Relaxed surfaces of HgNi3O4 (P-3m1)

Miller indices refer to the conventional cell with roughly a = 3.0 Å, c = 10.9 Å. A slab's termination, or an adsorbate's site, needn't be the most stable one. Unless it was free, the lattice is the bulk crystal's, which may come from another functional.

A (01-12) slab (10 Hg, 30 Ni and 40 O atoms), relaxed in r2SCAN+U:
80
Lattice="3.0482 0 0 0 24.0149 0 0 0 25.3812" pbc="T T F"
O 0 4.159 7.194
O 0 16.167 7.19
Ni 1.524 5.389 7.633
Ni 1.524 17.396 7.632
Hg 0 2.244 7.749
Hg 0 14.252 7.747
O 0 6.857 7.888
O 0 18.864 7.887
Ni 1.524 8.235 8.143
Ni 1.524 20.241 8.143
O 0 9.662 8.335
O 0 21.668 8.335
O 0 0.379 8.542
Ni 1.524 11.052 8.496
O 0 12.388 8.541
Ni 1.524 23.058 8.497
O 1.524 5.28 9.63
O 1.524 17.287 9.628
Ni 0 6.579 9.948
Ni 0 18.585 9.947
O 1.524 8.03 10.196
O 1.524 20.036 10.197
Hg 1.524 3.406 10.275
Hg 1.524 15.413 10.275
Ni 0 9.443 10.397
Ni 0 21.449 10.398
O 1.524 10.893 10.564
O 1.524 22.9 10.565
Ni 0 0.306 10.717
Ni 0 12.314 10.717
O 1.524 1.575 11.031
O 1.524 13.582 11.032
O 0 6.495 11.984
O 0 18.502 11.984
Ni 1.524 7.788 12.301
Ni 1.524 19.795 12.301
O 0 9.233 12.504
O 0 21.24 12.504
Hg 0 4.643 12.691
Ni 1.524 10.647 12.691
Hg 0 16.65 12.691
Ni 1.524 22.654 12.691
O 0 0.053 12.877
O 0 12.06 12.878
Ni 1.524 1.498 13.08
Ni 1.524 13.505 13.08
O 0 2.791 13.398
O 0 14.798 13.397
O 1.524 7.711 14.349
O 1.524 19.718 14.35
Ni 0 8.98 14.664
Ni 0 20.987 14.664
O 1.524 10.4 14.817
O 1.524 22.408 14.816
Ni 0 11.85 14.984
Ni 0 23.859 14.983
Hg 1.524 5.88 15.106
Hg 1.524 17.887 15.106
O 1.524 1.257 15.185
O 1.524 13.264 15.185
Ni 0 2.708 15.434
Ni 0 14.714 15.434
O 1.524 4.006 15.753
O 1.524 16.013 15.751
O 0 8.905 16.84
O 0 20.914 16.839
Ni 1.524 10.241 16.885
Ni 1.524 22.25 16.884
O 0 11.631 17.047
O 0 23.64 17.046
Ni 1.524 1.052 17.238
Ni 1.524 13.058 17.238
O 0 2.43 17.494
O 0 14.437 17.494
Hg 0 7.041 17.634
Hg 0 19.05 17.632
Ni 1.524 3.897 17.749
Ni 1.524 15.904 17.748
O 0 5.126 18.191
O 0 17.135 18.187
